Relaxed structures: Pm-3m SmRh(110) on Fm-3m GeTe(110)

3 cells of SmRh(110) on 2 of GeTe(110), with [1-11] along [001]; the film is strained by −1.0% and −1.0% in the plane and +1.2% along its normal. The learned potential PET-MAD placed the film on the substrate, for up to three pairs of terminations. DFT then relaxed up to 6 Å on each side of the interface, with the rest of the substrate held and the rest of the film rigid, and the same atoms of each slab alone.

The strained slab of Pm-3m SmRh(110) alone (15 Rh and 15 Sm atoms), relaxed in r2SCAN+rVV10:
30
Lattice="0 5.9447 0 -8.4071 0 0 0 0 23.04" pbc="T T F"
Sm -7.703 0.985 6.49
Sm -2.098 2.967 6.49
Sm -4.901 4.949 6.49
Rh -4.9 1.976 6.835
Rh -7.703 3.958 6.835
Rh -2.098 5.939 6.835
Rh -0.697 1.976 8.95
Rh -3.499 3.957 8.95
Rh -6.302 5.939 8.95
Sm -3.499 0.985 9.053
Sm -6.302 2.966 9.053
Sm -0.697 4.948 9.053
Sm -7.703 0.984 11.52
Rh -4.9 1.975 11.52
Sm -2.098 2.966 11.52
Rh -7.703 3.957 11.52
Sm -4.9 4.947 11.52
Rh -2.098 5.938 11.52
Sm -3.499 0.984 13.891
Sm -6.301 2.965 13.891
Sm -0.697 4.947 13.891
Rh -0.698 1.975 13.975
Rh -3.501 3.956 13.975
Rh -6.303 5.938 13.975
Rh -4.903 1.971 16.08
Rh -7.706 3.952 16.08
Rh -2.101 5.934 16.08
Sm -7.702 0.988 16.325
Sm -2.098 2.97 16.325
Sm -4.9 4.951 16.325
